Relaxed structures: Pt7Sn

One point defect at a time was put into Pt7Sn: Pt-on-Sn antisite; Pt vacancy (next to 12 Pt). The perfect cell has 32 atoms. Its lattice was held, and the atoms relaxed.

Pt7Sn (Fm-3m), relaxed in r2SCAN+SOC:
{"group": "Fm-3m", "cell": {"a": 7.966}, "sites": [["Pt", "4a", 0, 0, 0], ["Pt", "24d", 0, 0.25, 0.25], ["Sn", "4b", 0, 0, 0.5]]}

A neutral Pt-on-Sn antisite in Pt7Sn (Fm-3m), 32-atom cell, relaxed in r2SCAN:
{"group": "Pm-3m", "cell": {"a": 7.966}, "sites": [["Pt", "1a", 0, 0, 0], ["Pt", "1b", 0.5, 0.5, 0.5], ["Pt", "3c", 0, 0.5, 0.5], ["Pt", "12i", 0, 0.2502, 0.2502], ["Pt", "12j", 0.2504, 0.2504, 0.5], ["Sn", "3d", 0, 0, 0.5]]}

A neutral Pt-on-Sn antisite in Pt7Sn (Fm-3m), 32-atom cell, relaxed in PBEsol:
{"group": "Pm-3m", "cell": {"a": 7.924}, "sites": [["Pt", "1a", 0, 0, 0], ["Pt", "1b", 0.5, 0.5, 0.5], ["Pt", "3c", 0, 0.5, 0.5], ["Pt", "12i", 0, 0.2503, 0.2503], ["Pt", "12j", 0.2508, 0.2508, 0.5], ["Sn", "3d", 0, 0, 0.5]]}

A neutral Pt-on-Sn antisite in Pt7Sn (Fm-3m), 32-atom cell, relaxed in r2SCAN+SOC:
{"group": "Pm-3m", "cell": {"a": 7.966}, "sites": [["Pt", "1a", 0, 0, 0], ["Pt", "1b", 0.5, 0.5, 0.5], ["Pt", "3c", 0, 0.5, 0.5], ["Pt", "12i", 0, 0.2502, 0.2502], ["Pt", "12j", 0.2508, 0.2508, 0.5], ["Sn", "3d", 0, 0, 0.5]]}

A neutral Pt vacancy (next to 12 Pt) in Pt7Sn (Fm-3m), 32-atom cell, relaxed in r2SCAN:
{"group": "Pm-3m", "cell": {"a": 7.966}, "sites": [["Pt", "3c", 0, 0.5, 0.5], ["Pt", "12i", 0, 0.2448, 0.2448], ["Pt", "12j", 0.2481, 0.2481, 0.5], ["Sn", "1b", 0.5, 0.5, 0.5], ["Sn", "3d", 0, 0, 0.5]]}

A neutral Pt vacancy (next to 12 Pt) in Pt7Sn (Fm-3m), 32-atom cell, relaxed in PBEsol:
{"group": "Pm-3m", "cell": {"a": 7.924}, "sites": [["Pt", "3c", 0, 0.5, 0.5], ["Pt", "12i", 0, 0.2453, 0.2453], ["Pt", "12j", 0.2483, 0.2483, 0.5], ["Sn", "1b", 0.5, 0.5, 0.5], ["Sn", "3d", 0, 0, 0.5]]}

A neutral Pt vacancy (next to 12 Pt) in Pt7Sn (Fm-3m), 32-atom cell, relaxed in r2SCAN+SOC:
{"group": "Pm-3m", "cell": {"a": 7.966}, "sites": [["Pt", "3c", 0, 0.5, 0.5], ["Pt", "12i", 0, 0.2455, 0.2455], ["Pt", "12j", 0.2483, 0.2483, 0.5], ["Sn", "1b", 0.5, 0.5, 0.5], ["Sn", "3d", 0, 0, 0.5]]}
